Relaxed structures: P-3m1 MgBe2N2(0001) on P42/nmc HfO2(001)

5 cells of MgBe2N2(0001) on 3 of HfO2(001), with [1-100] along [110]; the film is strained by +3.0% and −0.9% in the plane and −0.1% along its normal. The learned potential PET-MAD placed the film on the substrate, for up to three pairs of terminations. DFT then relaxed up to 6 Å on each side of the interface, with the rest of the substrate held and the rest of the film rigid, and the same atoms of each slab alone.

The interface (40 Be, 21 Hf, 20 Mg, 40 N and 42 O atoms), relaxed in r2SCAN+rVV10:
163
Lattice="3.5642 3.5642 0 -7.1284 3.5642 0 0 0 51.2" pbc="T T F"
O -5.373 3.572 6.556
O -1.809 3.572 6.556
O 1.755 3.572 6.556
Hf -1.805 1.789 7.501
Hf 1.76 1.789 7.501
Hf -1.805 5.354 7.501
O -0.021 1.791 8.434
O -3.586 5.355 8.434
O -0.022 5.355 8.434
O -5.367 3.571 9.166
O -1.803 3.571 9.166
O 1.761 3.571 9.166
Hf -3.588 3.565 10.139
Hf -0.024 3.565 10.139
Hf 3.541 3.565 10.139
O -0.004 1.783 11.137
O -3.569 5.347 11.137
O -0.004 5.347 11.137
O -5.345 3.564 11.735
O -1.78 3.564 11.735
O 1.784 3.564 11.735
Hf -1.782 1.782 12.749
Hf 1.782 1.782 12.749
Hf -1.782 5.346 12.749
O -3.564 1.782 13.787
O 0 1.782 13.787
O -3.564 5.346 13.787
O -5.346 3.564 14.287
O -1.782 3.564 14.287
O 1.782 3.564 14.287
Hf 0 0 15.325
Hf -3.564 3.564 15.325
Hf 0 3.564 15.325
O -3.564 1.782 16.363
O 0 1.782 16.363
O -3.564 5.346 16.363
O -5.346 3.564 16.863
O -1.782 3.564 16.863
O 1.782 3.564 16.863
Hf -1.782 1.782 17.901
Hf 1.782 1.782 17.901
Hf -1.782 5.346 17.901
O 0.016 1.832 18.874
O -0.04 5.202 18.931
O -3.539 5.403 18.908
O -5.324 3.568 19.524
O 1.845 3.583 19.468
O -1.876 3.342 19.61
Hf 0.046 3.446 20.387
Hf -3.558 7.02 20.541
Hf -3.646 3.289 20.647
O 0.202 1.744 21.406
O -0.573 5.036 21.426
O -3.614 5.206 21.493
O -5.367 3.417 22.245
O 1.825 3.657 22.174
O -2.335 3.196 22.501
Hf 1.716 1.767 22.929
Hf -1.938 5.108 23.072
Hf -1.885 1.647 23.676
O 0.108 1.406 24.035
O -0.22 4.499 23.992
O -3.743 5.439 24.089
Be 0.083 1.48 25.642
N -2.014 2.062 25.749
Be 0.181 4.343 25.657
Be -4.15 5.704 25.697
Be -2.477 3.7 25.958
Be -5.234 2.964 26.082
N 0.914 2.788 26.261
N -6.812 3.43 26.36
N -4.038 4.089 26.404
N -1.31 4.864 26.373
Mg 2.165 3.854 27.549
Mg -0.67 3.196 27.687
Mg -5.716 4.679 27.695
Mg -3.637 2.455 27.781
Mg -2.895 5.314 27.801
N -0.279 1.519 29.08
N -5.266 2.928 29.145
N -2.406 3.631 29.113
N 0.447 4.37 29.093
N -4.552 5.788 29.122
Be -1.92 1.977 29.573
Be 0.931 2.714 29.577
Be -4.094 4.118 29.608
Be -1.225 4.827 29.606
Be -3.367 6.988 29.582
Be -0.277 1.504 30.875
Be -5.267 2.93 30.875
Be -2.416 3.643 30.875
Be 0.436 4.356 30.875
Be -4.554 5.782 30.875
N -1.939 1.982 31.357
N 0.912 2.695 31.357
N -4.078 4.121 31.357
N -1.226 4.834 31.357
N -3.365 6.972 31.357
Mg -3.605 2.454 32.753
Mg -0.754 3.167 32.753
Mg 2.097 3.879 32.753
Mg -5.744 4.592 32.753
Mg -2.893 5.305 32.753
N -0.282 1.5 34.149
N -5.271 2.926 34.149
N -2.42 3.639 34.149
N 0.431 4.351 34.149
N -4.559 5.777 34.149
Be -1.944 1.978 34.63
Be 0.908 2.691 34.63
Be -4.082 4.117 34.63
Be -1.231 4.829 34.63
Be -3.369 6.968 34.63
Be -0.277 1.504 35.921
Be -5.267 2.93 35.921
Be -2.416 3.643 35.921
Be 0.436 4.356 35.921
Be -4.554 5.782 35.921
N -1.939 1.982 36.403
N 0.912 2.695 36.403
N -4.078 4.121 36.403
N -1.226 4.834 36.403
N -3.365 6.972 36.403
Mg -3.605 2.454 37.799
Mg -0.754 3.167 37.799
Mg 2.097 3.879 37.799
Mg -5.744 4.592 37.799
Mg -2.893 5.305 37.799
N -0.282 1.5 39.195
N -5.271 2.926 39.195
N -2.42 3.639 39.195
N 0.431 4.351 39.195
N -4.559 5.777 39.195
Be -1.944 1.978 39.676
Be 0.908 2.691 39.676
Be -4.082 4.117 39.676
Be -1.231 4.829 39.676
Be -3.369 6.968 39.676
Be -0.282 1.497 40.957
Be -5.272 2.923 40.957
Be -2.421 3.636 40.957
Be 0.431 4.349 40.957
Be -4.559 5.774 40.957
N -1.945 1.972 41.429
N 0.907 2.685 41.429
N -4.083 4.111 41.429
N -1.232 4.824 41.429
N -3.37 6.962 41.429
Mg -3.62 2.433 42.831
Mg -0.769 3.145 42.831
Mg 2.082 3.858 42.831
Mg -5.759 4.571 42.831
Mg -2.908 5.284 42.831
N -0.313 1.464 44.278
N -5.303 2.89 44.278
N -2.451 3.603 44.278
N 0.4 4.316 44.278
N -4.59 5.741 44.278
Be -1.979 1.936 44.623
Be 0.872 2.649 44.623
Be -4.118 4.075 44.623
Be -1.266 4.788 44.623
Be -3.405 6.926 44.623

The strained slab of P-3m1 MgBe2N2(0001) alone (40 Be, 20 Mg and 40 N atoms), relaxed in r2SCAN+rVV10:
100
Lattice="3.5642 3.5642 0 -7.1284 3.5642 0 0 0 32" pbc="T T F"
Be -0.235 1.55 6.641
Be -5.225 2.976 6.641
Be -2.374 3.689 6.641
Be 0.478 4.401 6.641
Be -4.512 5.827 6.641
N -1.902 2.022 6.984
N 0.95 2.735 6.984
N -6.892 3.448 6.984
N -4.04 4.16 6.984
N -1.189 4.873 6.984
Mg -3.584 2.478 8.434
Mg -0.733 3.191 8.434
Mg 2.119 3.904 8.434
Mg -5.722 4.617 8.434
Mg -2.871 5.33 8.434
N -0.272 1.513 9.835
N -5.262 2.939 9.835
N -2.41 3.652 9.835
N 0.441 4.365 9.835
N -4.549 5.79 9.835
Be -1.934 1.99 10.315
Be 0.917 2.703 10.315
Be -4.072 4.129 10.315
Be -1.221 4.841 10.315
Be -3.36 6.98 10.315
Be -0.276 1.509 11.598
Be -5.266 2.934 11.598
Be -2.415 3.647 11.598
Be 0.437 4.36 11.598
Be -4.553 5.786 11.598
N -1.938 1.986 12.08
N 0.913 2.699 12.08
N -4.077 4.125 12.08
N -1.225 4.838 12.08
N -3.364 6.976 12.08
Mg -3.604 2.458 13.476
Mg -0.753 3.171 13.476
Mg 2.098 3.884 13.476
Mg -5.743 4.597 13.476
Mg -2.892 5.309 13.476
N -0.281 1.504 14.871
N -5.27 2.93 14.871
N -2.419 3.643 14.871
N 0.432 4.356 14.871
N -4.558 5.782 14.871
Be -1.943 1.982 15.353
Be 0.909 2.695 15.353
Be -4.081 4.121 15.353
Be -1.23 4.834 15.353
Be -3.368 6.972 15.353
Be -0.276 1.509 16.643
Be -5.266 2.934 16.643
Be -2.415 3.647 16.643
Be 0.437 4.36 16.643
Be -4.553 5.786 16.643
N -1.938 1.986 17.126
N 0.913 2.699 17.126
N -4.077 4.125 17.126
N -1.225 4.838 17.126
N -3.364 6.976 17.126
Mg -3.604 2.458 18.522
Mg -0.753 3.171 18.522
Mg 2.098 3.884 18.522
Mg -5.743 4.597 18.522
Mg -2.892 5.309 18.522
N -0.281 1.504 19.918
N -5.27 2.93 19.918
N -2.419 3.643 19.918
N 0.432 4.356 19.918
N -4.558 5.782 19.918
Be -1.943 1.982 20.399
Be 0.909 2.695 20.399
Be -4.081 4.121 20.399
Be -1.23 4.834 20.399
Be -3.368 6.972 20.399
Be -0.281 1.502 21.68
Be -5.271 2.927 21.68
Be -2.42 3.64 21.68
Be 0.432 4.353 21.68
Be -4.558 5.779 21.68
N -1.944 1.977 22.152
N 0.908 2.69 22.152
N -4.082 4.115 22.152
N -1.231 4.828 22.152
N -3.369 6.967 22.152
Mg -3.62 2.437 23.554
Mg -0.768 3.15 23.554
Mg 2.083 3.862 23.554
Mg -5.758 4.575 23.554
Mg -2.907 5.288 23.554
N -0.312 1.468 25
N -5.302 2.894 25
N -2.45 3.607 25
N 0.401 4.32 25
N -4.589 5.746 25
Be -1.978 1.941 25.345
Be 0.873 2.654 25.345
Be -4.117 4.079 25.345
Be -1.265 4.792 25.345
Be -3.404 6.931 25.345
